Relaxed crystal structures

YbCuSb (P63/mmc), relaxed in r2SCAN:
{"group": "P6_3/mmc", "cell": {"a": 4.425, "c": 7.894}, "sites": [["Yb", "2a", 0, 0, 0], ["Cu", "2c", "1/3", "2/3", 0.25], ["Sb", "2d", "1/3", "2/3", 0.75]]}

ScAuSb (F-43m), relaxed in r2SCAN:
{"group": "F-43m", "cell": {"a": 6.543}, "sites": [["Sc", "4a", 0, 0, 0], ["Au", "4c", 0.25, 0.25, 0.25], ["Sb", "4b", 0.5, 0.5, 0.5]]}

YbAuSb (F-43m), relaxed in r2SCAN:
{"group": "F-43m", "cell": {"a": 6.733}, "sites": [["Yb", "4a", 0, 0, 0], ["Au", "4c", 0.25, 0.25, 0.25], ["Sb", "4b", 0.5, 0.5, 0.5]]}

LuAuSb (P63/mmc), relaxed in r2SCAN:
{"group": "P6_3/mmc", "cell": {"a": 4.456, "c": 16.666}, "sites": [["Lu", "2a", 0, 0, 0], ["Lu", "2b", 0, 0, 0.25], ["Au", "4f", "1/3", "2/3", 0.1665], ["Sb", "4f", "1/3", "2/3", 0.6028]]}

EuAgAs (P63/mmc), relaxed in r2SCAN:
{"group": "P6_3/mmc", "cell": {"a": 4.516, "c": 8.038}, "sites": [["Eu", "2a", 0, 0, 0], ["Ag", "2c", "1/3", "2/3", 0.25], ["As", "2d", "1/3", "2/3", 0.75]]}

YbAgAs (P-62m), relaxed in r2SCAN:
{"group": "P-62m", "cell": {"a": 7.175, "c": 4.213}, "sites": [["Yb", "3g", 0.5906, 0, 0.5], ["Ag", "3f", 0.2517, 0, 0], ["As", "1b", 0, 0, 0.5], ["As", "2c", "1/3", "2/3", 0]]}

YbAuAs (P-62m), relaxed in r2SCAN:
{"group": "P-62m", "cell": {"a": 7.224, "c": 4.11}, "sites": [["Yb", "3g", 0.5984, 0, 0.5], ["Au", "3f", 0.2674, 0, 0], ["As", "1b", 0, 0, 0.5], ["As", "2c", "1/3", "2/3", 0]]}

YbCuAs (P-62m), relaxed in r2SCAN:
{"group": "P-62m", "cell": {"a": 6.784, "c": 4.124}, "sites": [["Yb", "3g", 0.5828, 0, 0.5], ["Cu", "3f", 0.2399, 0, 0], ["As", "1b", 0, 0, 0.5], ["As", "2c", "1/3", "2/3", 0]]}
